Relaxed point defects in CoSc2O4 (Fd-3m)

Each is one defect in a periodic cell, named by the atoms that it adds and removes. Nearby atoms may have rearranged, and its site needn't be the most stable one. Unless it was free, the lattice is the bulk crystal's, which may come from another functional.

One O vacancy (Co16O63Sc32), relaxed in r2SCAN+rVV10+U:
111
Lattice="8.7244 0 8.7244 -8.7244 8.7244 0 0 -8.7244 8.7244" pbc="T T T"
O -2.258 2.104 2.104
O -6.621 6.467 2.103
Sc 0.003 -2.169 2.178
Sc -2.169 0.003 2.178
Sc -4.358 2.183 2.183
Sc -6.542 4.366 2.183
O -0.078 -0.078 2.269
O -4.44 4.285 2.263
Co -1.079 3.268 3.268
Co -5.459 7.65 3.266
O -0.083 -2.105 4.284
O -2.105 -0.083 4.284
O -4.44 2.263 4.285
O -6.462 4.285 4.285
Sc -0.004 -0.004 4.358
Sc -6.542 2.183 4.366
Sc 2.169 2.169 4.396
Sc -4.361 4.364 4.364
O -2.257 4.442 4.442
O -4.284 6.469 4.441
Sc -2.182 6.544 4.364
O 2.101 0.083 4.452
O 0.083 2.102 4.451
Co 1.088 -3.273 5.451
Co -3.273 1.088 5.451
O -2.267 -2.267 6.457
Sc 4.363 -2.181 6.544
O 0.077 0.078 6.467
O -6.621 2.103 6.467
O 2.104 2.105 6.468
Sc -0.006 2.178 6.55
O -4.284 4.441 6.469
Sc -2.182 4.364 6.544
O -2.26 6.466 6.466
Sc 0.003 -6.547 6.555
O -0.083 -4.44 6.619
O 2.258 -2.101 6.623
O -4.44 -0.084 6.619
O 4.279 -0.077 6.623
Sc -6.546 0.002 6.555
Sc 2.177 -0.005 6.55
O -2.101 2.259 6.623
O -0.078 4.28 6.623
Co -1.097 -1.096 7.628
Co -5.459 3.266 7.65
Co 3.275 3.275 7.645
Co -1.086 7.639 7.639
O -0.078 -6.456 8.647
O -2.105 -4.44 8.641
O -4.44 -2.106 8.641
O 4.279 -2.101 8.647
O -6.454 -0.079 8.645
O 2.26 -0.076 8.648
O -0.076 2.259 8.648
O -2.101 4.28 8.647
Sc -2.169 -6.546 8.727
Sc -0.004 -4.367 8.72
Sc -6.546 -2.17 8.727
Sc 2.177 -2.174 8.719
Sc -4.367 -0.004 8.72
Sc 4.365 0.003 8.727
Sc -2.174 2.177 8.718
Sc 0.003 4.365 8.727
O 2.101 -4.273 8.808
O 0.077 -2.257 8.802
O -2.257 0.077 8.802
O 6.461 0.078 8.803
O -4.273 2.102 8.807
O 4.444 2.104 8.806
O 2.103 4.444 8.806
O 0.078 6.461 8.802
Co -3.273 -3.274 9.813
Co 5.45 -3.275 9.811
Co 1.096 1.095 9.82
Co 1.201 -7.525 9.924
O 0.083 -4.274 10.827
O 2.104 -2.257 10.829
O -4.273 0.083 10.826
O 4.444 0.082 10.828
O -2.256 2.104 10.828
O 0.081 4.444 10.828
Sc 2.169 -4.328 10.894
Sc -0.006 -2.175 10.902
Sc -2.174 -0.006 10.901
Sc -4.327 2.17 10.894
O 4.259 -4.465 10.969
O -2.101 -2.102 10.983
O 6.619 -2.105 10.979
O -0.076 -0.077 10.984
O 2.263 2.263 10.987
Co 3.275 -1.079 12
Co -1.079 3.276 12
O 4.259 -6.48 12.984
O 2.245 -4.465 12.983
O -0.078 -2.102 13.005
O -2.101 -0.078 13.004
Sc 4.352 -4.373 13.076
Sc 6.538 -2.186 13.079
Sc 0.003 0.003 13.089
O 6.451 -4.292 13.157
O 4.433 -2.273 13.157
O 2.103 0.081 13.168
O 0.081 2.103 13.168
Co 5.45 -7.638 14.174
Co 1.087 -3.275 14.174
O 4.433 -4.292 15.176
O 0.078 0.078 15.186
O 6.619 -6.47 15.344
Sc 6.538 -4.369 15.263
Sc 4.355 -2.186 15.262
O 2.255 -2.106 15.343
